Relaxed surfaces of Ta2Cr2S7 (P3)

Miller indices refer to the conventional cell with roughly a = 9.0 Å, c = 5.8 Å. A slab's termination, or an adsorbate's site, needn't be the most stable one. Unless it was free, the lattice is the bulk crystal's, which may come from another functional.

A (0001) slab (8 Cr, 28 S and 8 Ta atoms, net moment 12.4 μB), relaxed in r2SCAN with the first 22 atoms held:
44
Lattice="9.1278 0 0 -4.5639 7.9049 0 0 0 25.0493" pbc="T T F"
Cr 0 0 10.347
Ta 3.479 1.189 10.363
Ta 6.359 2.418 10.363
Cr 0.624 3.406 10.356
Ta 3.854 4.298 10.363
Cr -1.926 5.661 10.356
Cr 1.302 6.743 10.356
S 0 5.27 11.634
S 5.293 0.717 11.806
S -0.676 1.854 11.761
S 2.538 2.963 11.806
S 5.861 4.225 11.806
S 3.296 6.393 11.761
S -2.621 7.563 11.761
Ta 0 0 13.243
S 4.564 2.635 14.537
S 7.213 0.399 14.737
S 1.303 1.459 14.737
S 5.176 6.047 14.737
S -1.288 3.806 14.797
S 1.911 4.887 14.797
S -0.624 7.117 14.797
Ta 0 0 7.828
S 4.564 2.635 8.713
S 7.114 0.396 8.85
S 1.35 1.546 8.85
S 5.228 5.963 8.85
S -1.284 3.8 8.991
S 1.915 4.893 8.991
S -0.631 7.117 8.991
Cr 0 0 16.197
Ta 3.411 0.997 16.176
Ta 6.558 2.455 16.176
Cr 0.588 3.375 16.19
Ta 3.722 4.452 16.176
Cr -1.935 5.709 16.19
Cr 1.348 6.726 16.19
S 0 5.27 17.457
S 5.296 0.727 17.568
S -0.668 1.872 17.55
S 2.546 2.955 17.568
S 5.85 4.222 17.568
S 3.277 6.391 17.55
S -2.609 7.547 17.55

A (0001) slab (8 Cr, 28 S and 8 Ta atoms, net moment 14 μB), relaxed in r2SCAN with the first 22 atoms held:
44
Lattice="9.1278 0 0 -4.5639 7.9049 0 0 0 25.1918" pbc="T T F"
S 0 5.27 10.34
S 5.293 0.717 10.512
S -0.676 1.854 10.467
S 2.538 2.963 10.512
S 5.861 4.225 10.512
S 3.296 6.393 10.467
S -2.621 7.563 10.467
Ta 0 0 11.949
S 4.564 2.635 13.243
S 7.213 0.399 13.443
S 1.303 1.459 13.443
S 5.176 6.047 13.443
S -1.288 3.806 13.503
S 1.911 4.887 13.503
S -0.624 7.117 13.503
Cr 0 0 14.846
Ta 3.479 1.189 14.862
Ta 6.359 2.418 14.862
Cr 0.624 3.406 14.855
Ta 3.854 4.298 14.862
Cr -1.926 5.661 14.855
Cr 1.302 6.743 14.855
S 7.207 0.339 7.603
S 1.254 1.494 7.603
S 4.564 2.635 7.593
S 5.23 6.072 7.603
S -1.301 3.769 7.77
S 1.95 4.894 7.77
S -0.649 7.147 7.77
Cr 0 0 9.035
Ta 3.119 1.194 8.995
Ta 6.534 2.104 8.995
Ta 4.039 4.606 8.995
Cr 0.672 3.388 9.086
Cr -1.966 5.629 9.086
Cr 1.294 6.793 9.086
S 0 5.27 16.155
S 5.305 0.723 16.325
S -0.7 1.931 16.313
S 2.537 2.949 16.325
S 5.849 4.233 16.325
S 3.242 6.334 16.313
S -2.542 7.546 16.313
Ta 0 0 17.368

A (01-11) slab (12 Cr, 42 S and 12 Ta atoms, net moment 15.9 μB), relaxed in r2SCAN with the first 25 atoms held:
66
Lattice="9.1278 0 0 -4.5639 9.8002 0 0 0 28.6669" pbc="T T F"
Cr 3.262 7.787 11.712
S 4.564 9.73 11.872
S -1.303 4.838 12.123
Cr 0 6.844 12.392
S 1.267 8.899 12.639
S 4.564 3.771 12.656
Ta 5.649 5.894 13.107
S -1.943 7.955 13.33
S 1.288 2.98 13.558
Ta 2.769 4.903 13.834
S 3.835 7.128 13.992
S 7.216 2.108 14.197
Cr -0.624 4.102 14.412
S 0.676 6.185 14.628
Ta 0 8.556 14.727
S 3.952 1.137 14.835
Ta 5.273 3.387 14.945
S 6.59 5.317 15.32
S 0.624 0.309 15.515
Cr 1.926 2.283 15.745
S 3.267 4.298 16.066
S 1.915 9.117 16.169
Cr 7.826 1.411 16.384
S 0 3.354 16.544
S -1.303 8.262 16.795
S 7.718 1.394 7.426
Cr -0.286 3.361 7.871
S 1.004 5.335 7.881
S 4.506 0.342 7.952
Ta 5.867 2.266 8.715
S 3.834 3.54 8.695
S -2.044 4.486 8.79
S -3.258 9.434 8.841
Ta 2.837 1.478 9.271
S 2.648 8.503 9.532
Cr 8.497 0.705 9.737
S 0.741 2.732 9.874
Ta -0.007 5.251 9.921
S -0.624 7.552 10.171
Ta 5.321 0.027 10.287
S 5.175 6.685 10.833
S 6.685 1.889 10.88
Cr -2.66 8.655 11.078
S 3.277 0.835 11.445
S 1.898 5.684 11.477
Cr 4.55 0.438 17.064
S 4.606 7.228 17.188
S 5.878 2.524 17.292
Ta -3.525 9.353 17.777
S 2.653 1.533 18.078
S 1.256 6.449 18.114
Ta 2.826 8.311 18.567
S 8.364 0.758 18.66
S -2.064 5.494 18.735
Cr -0.724 7.447 19.025
Ta 4.832 2.246 19.329
S 0.584 9.582 19.327
Ta 4.939 6.694 19.449
S 3.882 4.446 19.727
S -2.685 8.487 19.964
Cr 1.797 5.555 20.139
S 0.726 3.572 20.154
Cr -1.203 4.517 20.592
S 6.484 2.58 20.823
S 3.146 7.544 20.823
S -0.135 6.499 21.129

A (3-2-12) slab (20 Cr, 70 S and 20 Ta atoms, net moment 30.3 μB), relaxed in r2SCAN with the first 30 atoms held:
110
Lattice="10.8108 0 0 -4.6026 18.5913 0 0 0 24.0883" pbc="T T F"
S 8.602 4.933 10.297
S 6.391 7.539 10.335
S 4.228 10.306 10.301
S 2.038 12.852 10.296
S -0.105 15.491 10.326
S -2.431 18.178 10.399
S 0.742 18.541 11.609
S 3.086 15.982 11.723
S 3.245 2.728 11.82
S 1.104 5.339 11.802
S -1.154 7.967 11.778
S 7.501 10.72 11.766
S 5.22 13.351 11.759
Ta 1.443 7.755 11.947
Cr 3.455 5.079 12.092
Ta 7.756 6.43 12.067
Cr -0.971 10.441 12.077
Cr -3.124 13.078 12.052
Cr 5.455 15.726 12.067
Ta 3.125 18.57 12.068
Ta 5.613 2.283 12.22
S -0.813 12.77 12.298
S 8.081 2.297 12.38
S 5.892 4.843 12.376
S 3.748 7.483 12.406
S -2.958 15.516 12.377
S 5.642 18.121 12.415
S 1.422 10.169 12.479
S 4.596 10.532 13.689
S 6.94 7.973 13.802
S 8.771 7.2 7.211
S -2.474 16.047 7.283
S 8.798 2.769 7.524
S 6.244 5.183 7.513
S -0.083 13.409 7.482
S 0.208 18.064 7.472
S 0.197 0.202 7.606
S 2.754 2.247 7.642
S 4.245 8.088 7.605
S 2.157 10.796 7.611
S 6.693 9.975 7.69
Cr 0.339 2.548 7.982
S 0.523 4.929 7.972
Ta 9.086 5.094 8.007
Cr 6.542 7.719 7.983
Cr 4.526 10.431 8.046
Cr 2.199 13.091 8.005
Ta -0.161 15.756 8.044
Ta -2.074 18.274 8.097
S 4.624 12.899 8.214
Ta 4.537 3.729 8.284
S 2.46 15.483 8.27
S 1.445 7.963 9.523
S 8.262 0.144 9.661
S 6.027 2.709 9.732
S 3.765 5.394 9.707
S -0.62 10.741 9.745
S -2.757 13.371 9.721
S 5.802 16.002 9.684
Ta 3.933 14.477 9.816
Ta -2.366 15.793 9.774
Cr 8.472 2.455 9.961
Cr 6.181 5.151 9.979
Ta 3.844 7.982 9.992
Ta 1.772 10.306 10.028
Cr -0.408 13.099 9.972
Cr 5.988 18.452 10.005
S -0.029 2.195 10.211
S 0.555 2.698 13.667
S 0.365 15.902 13.696
S 9.084 5.284 13.811
S -1.908 18.589 13.775
S 2.583 13.338 13.851
Ta 6.996 10.697 14.125
Cr 2.709 15.689 14.097
Ta 0.679 18.303 14.072
Cr 2.938 2.438 14.151
Cr 0.799 5.089 14.16
Cr -1.513 7.694 14.15
Ta -3.762 16.929 14.181
Ta 5.061 12.884 14.275
S 3.09 4.772 14.399
S 0.935 7.475 14.428
S -1.336 10.149 14.498
S 7.465 12.978 14.513
S 5.118 15.438 14.457
S 2.988 18.102 14.497
S 5.27 2.168 14.577
S 10.789 0.002 15.894
Ta 0.293 2.383 15.887
Ta 0.166 9.095 15.907
Cr -0.018 15.651 15.922
S -2.493 16.03 15.935
Ta 4.437 10.208 15.973
Cr -2.228 18.411 16.032
Ta 8.855 5.044 16.118
Cr 2.08 13.06 16.062
Cr 6.708 7.756 16.19
S -0.146 13.4 16.234
S 8.769 2.714 16.446
S 4.343 7.932 16.36
S 2.262 15.355 16.382
S 6.769 10.1 16.544
S 1.979 10.508 16.541
S 0.044 17.98 16.465
S 2.545 2.129 16.583
S 0.46 4.776 16.58
S -1.596 7.536 16.601
S 4.442 12.603 16.61
S 6.703 5.419 16.73

A (10-11) slab (12 Cr, 42 S and 12 Ta atoms, net moment 13.8 μB), relaxed in r2SCAN with the first 31 atoms held:
66
Lattice="9.1278 0 0 4.5639 9.8002 0 0 0 30.2887" pbc="T T F"
S 3.94 5.414 12.123
Ta 12.606 7.812 12.05
S 7.102 0.296 12.166
S 9.74 4.516 12.707
Cr 9.128 6.844 12.74
S 8.452 9.175 12.785
S 6.475 3.615 13.441
Cr 5.866 5.912 13.434
S 5.293 8.284 13.494
S 3.276 2.744 14.079
Cr 2.638 5.039 14.074
S 11.071 7.404 14.083
S 9.128 1.645 14.562
S 7.86 6.46 14.775
Ta 8.418 3.944 14.885
Ta 9.128 8.556 15.076
S 4.564 5.479 15.335
S 5.867 0.815 15.419
Cr 5.188 3.22 15.407
Ta 1.795 2.427 15.996
S 7.213 9.761 16.046
S 10.425 4.739 16.092
Ta 8.042 1.436 16.723
S 7.102 3.72 16.838
S 13.068 8.838 16.795
Cr 4.564 0.468 17.413
S 9.74 7.94 17.379
S 3.888 2.799 17.458
S 6.475 7.039 18.113
Cr 5.866 9.336 18.107
S 9.857 1.908 18.166
S 4.17 2.452 7.679
S 6.568 0.115 8.733
Cr 5.913 2.267 8.963
S 7.814 9.315 9.382
Cr 2.871 1.876 9.514
S 1.976 4.165 9.505
S 7.911 3.085 9.828
S 4.52 8.122 9.85
Ta 8.351 0.617 10.294
Ta 9.276 4.976 10.508
S 10.365 7.21 10.714
S 4.696 2.083 10.843
Cr 9.729 9.566 10.77
S 1.31 1.374 11.323
S 7.237 6.368 11.306
Ta 6.31 8.826 11.304
S 3.274 6.134 18.747
Cr 11.746 8.461 18.74
S 6.506 1.007 18.755
S 9.218 5.114 19.175
S 3.283 0.074 19.421
Ta 8.428 7.381 19.537
Ta 4.568 2.067 19.933
S 4.548 8.904 20.01
S 5.976 4.229 20.088
Cr 5.16 6.647 20.106
S 2.604 3.323 20.593
Ta 11.188 5.665 20.777
S 10.452 8.039 20.755
Ta 7.909 5.179 21.118
S 7.029 7.31 21.549
Cr 4.427 4.01 21.826
S 5.129 1.755 22.109
S 3.879 6.229 22.205
S 9.603 4.966 22.628
